Na2Cd3Te4 (P-43m)

The formula and the starting structure were drawn at random, so another structure may well be more stable.

We optimised the atoms and lattice with plane-wave PBEsol in VASP, keeping the symmetry. We then ran the hybrid HSE06@PBE (GPAW) on the result. For comparison we relaxed it with the machine-learned potential PET-OMat-S and rSCAN (VASP).

Computing times, on virtual CPUs of a shared server
Method | k-points | One run
PBEsol (VASP) | 4×4×4 | not given
rSCAN (VASP) | 4×4×4 | not given
HSE06@PBE (GPAW) | 2×2×2 | 62 s on 2 CPUs
PET-OMat-S | n/a | under 1 s on 1 CPU
One run is the wall time to compute the 9-atom cell from scratch, at fixed geometry with those k-points, plus any analysis of its bands, orbitals and charges, which differs between methods.

Spin-orbit coupling is left out of the properties listed below, though the crystal holds Te.

{"space_group": "P-43m (No. 215)", "abc_angstrom": [6.708, 6.708, 6.708], "angles": [90, 90, 90], "sites": [["Na", "1a", 0, 0, 0], ["Na", "1b", 0.5, 0.5, 0.5], ["Cd", "3d", 0, 0, 0.5], ["Te", "4e", 0.2482, 0.2482, 0.2482]]}

Property | Method and value
Band gap (eV) | PBEsol gives 0.90, HSE06@PBE gives 1.66, rSCAN gives 1.31
Formation energy (eV/atom) | PBEsol gives −0.494, PET-OMat-S gives −0.583, rSCAN gives −0.690
Volume per atom (Å³) | PBEsol gives 33.53, PET-OMat-S gives 35.61, rSCAN gives 34.57
Bulk modulus (GPa) | PBEsol gives 29, PET-OMat-S gives 26
Harmonic-mean electron mass (m_e) | PBEsol gives 0.098
Harmonic-mean hole mass (m_e) | PBEsol gives 0.25
Shear modulus (GPa) | PBEsol gives 8, PET-OMat-S gives 6
Highest TO phonon at Γ (cm⁻¹) | PBEsol gives 228, PET-OMat-S gives 212

In PBEsol the gap is direct; the valence edge is mainly Te p; the conduction edge is mainly Cd s and Te s.

At 0 K, PBEsol finds no imaginary vibration at the zone centre.